Relaxed structures from a DFT study of N on O's site in amorphous In-Ga oxide (In:Ga = 2:1)

They can include metastable forms and reference structures, such as a clean host or a free molecule. Learned potentials proposed many of the starting structures, and made any amorphous part.

A periodic cell (Ga24In48NO107, charge -1), relaxed in HSE06:
180
Lattice="13.1881 0 0 0 13.1881 0 0 0 13.1881" pbc="T T T"
In 2.474 0.89 0.23
In 8.36 0.975 0.23
O 12.012 10.533 0.303
O 7.504 7.345 0.351
In 0.755 11.273 0.387
O 2.814 11.968 0.367
O 10.277 12.804 0.479
O 2.425 7.078 0.608
O 10.534 8.191 0.56
Ga 4.469 11.203 0.773
O 3.708 3.506 0.924
O 8.226 10.272 0.946
Ga 0.623 7.017 0.965
Ga 8.781 8.511 0.96
In 11.773 1.023 1.071
O 11.964 3.139 1.115
In 10.033 4.043 1.097
O 0.652 0.366 1.213
O 6.45 2.042 1.351
Ga 0.297 4.052 1.361
O 7.69 4.747 1.426
O 0.377 8.733 1.581
Ga 11.75 9.26 1.614
O 9.534 2.126 1.671
O 5.668 8.583 1.791
O 7.823 13.044 1.955
O 3.56 0.876 2.083
O 13.056 5.78 2.113
In 9.482 11.817 2.173
In 6.74 6.669 2.339
In 3.661 7.675 2.341
N 4.719 5.946 2.404
O 5.26 11.461 2.403
In 5.832 0.31 2.492
Ga 6.902 3.458 2.465
O 0.704 11.275 2.626
O 1.336 3.582 2.767
O 10.146 5.209 2.814
O 8.3 8.22 2.755
O 3.073 9.56 2.832
In 6.803 10.025 2.825
O 10.939 10.44 2.897
O 10.988 0.14 3.008
In 3.329 2.88 2.961
In 1.915 13.035 3.114
O 11.588 8.025 3.179
O 5.331 3.418 3.473
Ga 11.502 6.222 3.481
In 1.074 9.324 3.504
In 9.654 1.684 3.679
O 8.475 10.771 3.862
O 7.935 3.031 3.99
In 1.311 5.271 4.029
O 1.871 7.322 3.954
In 9.832 8.808 4.033
In 12.2 11.908 4.042
O 6.997 5.693 4.145
Ga 4.926 5.311 4.217
Ga 3.903 10.306 4.288
O 0.394 0.168 4.529
O 5.73 0.674 4.498
O 2.65 1.493 4.534
O 3.164 11.942 4.494
O 3.139 4.463 4.586
In 8.918 4.957 4.594
O 5.617 9.815 4.673
O 10.565 3.248 4.768
O 12.614 5.543 4.803
O 9.995 6.765 5
O 8.852 0.436 5.124
O 0.097 10.28 5.125
In 6.189 2.571 5.267
O 4.65 6.861 5.392
In 4.065 0.216 5.695
O 2.82 9.573 5.669
Ga 1.197 1.228 5.8
In 9.009 11.563 5.761
In 2.781 7.488 5.929
O 11.086 11.811 5.915
O 5.423 4.413 5.991
O 9.842 9.378 6.021
Ga 11.349 2.907 6.343
Ga 6.322 9.545 6.346
O 7.229 8.003 6.452
In 1.556 11.081 6.485
In 3.369 3.832 6.637
O 1.664 5.768 6.642
O 4.535 2.037 6.677
In 6.172 6.209 6.719
In 12.767 6.206 6.74
In 11.798 9.915 6.738
O 7.209 11.123 6.708
Ga 8.83 1.211 6.753
O 12.443 1.431 6.76
O 1.563 2.742 6.82
O 8.216 5.355 6.756
O 2.14 13.074 6.825
In 9.239 7.451 6.879
O 7.263 2.11 7.061
O 12.931 8.216 7.212
O 9.849 2.605 7.351
O 12.145 4.148 7.525
O 4.822 12.499 7.551
O 9.378 12.966 7.728
O 10.933 6.629 7.926
O 12.971 11.368 7.858
O 3.014 7.717 7.974
In 11.566 12.952 7.99
In 8.316 3.804 8.149
O 5.452 9.673 8.155
Ga 6.321 11.57 8.312
In 5.608 1.712 8.419
In 0.264 2.625 8.426
O 2.409 10.658 8.426
O 3.806 4.686 8.506
Ga 3.61 9.271 8.661
O 10.974 9.443 8.661
In 2.2 5.95 8.776
O 5.886 6.533 8.804
In 3.085 12.737 8.814
O 8.668 8.166 8.887
Ga 11.388 5.109 9.033
Ga 12.126 7.956 9.023
O 13.13 6.119 9.155
O 6.534 0.027 9.389
O 6.611 3.39 9.382
O 9.533 4.919 9.444
O 7.846 10.933 9.431
O 12.178 1.314 9.498
O 3.846 1.427 9.514
In 6.695 8.248 9.604
Ga 9.589 10.118 9.625
O 1.243 12.943 9.706
O 1.5 3.558 9.794
O 10.563 11.947 9.835
In 8.677 13.006 9.765
O 8.945 1.967 9.856
Ga 9.243 6.715 9.928
In 0.559 10.941 9.866
O 0.176 8.905 10.021
In 5.254 5.066 10.199
O 3.507 8.843 10.445
O 11.887 4.085 10.512
O 4.112 11.729 10.464
O 10.898 7.204 10.58
Ga 2.851 2.475 10.706
In 10.715 2.434 10.95
O 2.119 6.213 10.886
O 7.722 6.644 10.878
Ga 0.089 0.609 10.998
Ga 7.663 2.79 11.001
In 0.484 4.897 11.162
In 1.554 8.122 11.343
O 6.433 9.275 11.349
In 5.385 13.164 11.289
O 3.918 3.863 11.368
O 9.538 10.004 11.482
Ga 3.468 10.369 11.496
O 12.921 12.028 11.58
O 1.484 1.655 11.726
O 6.613 4.148 11.836
O 8.498 12.68 11.812
O 6.724 1.491 11.908
O 1.637 10.155 11.863
In 10.867 11.622 12.029
O 11.853 1.233 12.129
O 4.901 6.324 12.091
In 7.622 10.812 12.115
O 4.06 1.28 12.188
O 9.116 2.882 12.325
Ga 11.102 7.018 12.4
O 12.96 6.934 12.484
In 7.909 5.532 12.603
O 10.027 5.568 12.831
In 5.556 8.119 12.827
In 5.266 2.821 12.916
O 5.856 11.878 12.855
O 1.215 4.544 13.049
In 3.303 5.271 13.032
O 4.134 9.646 13.053
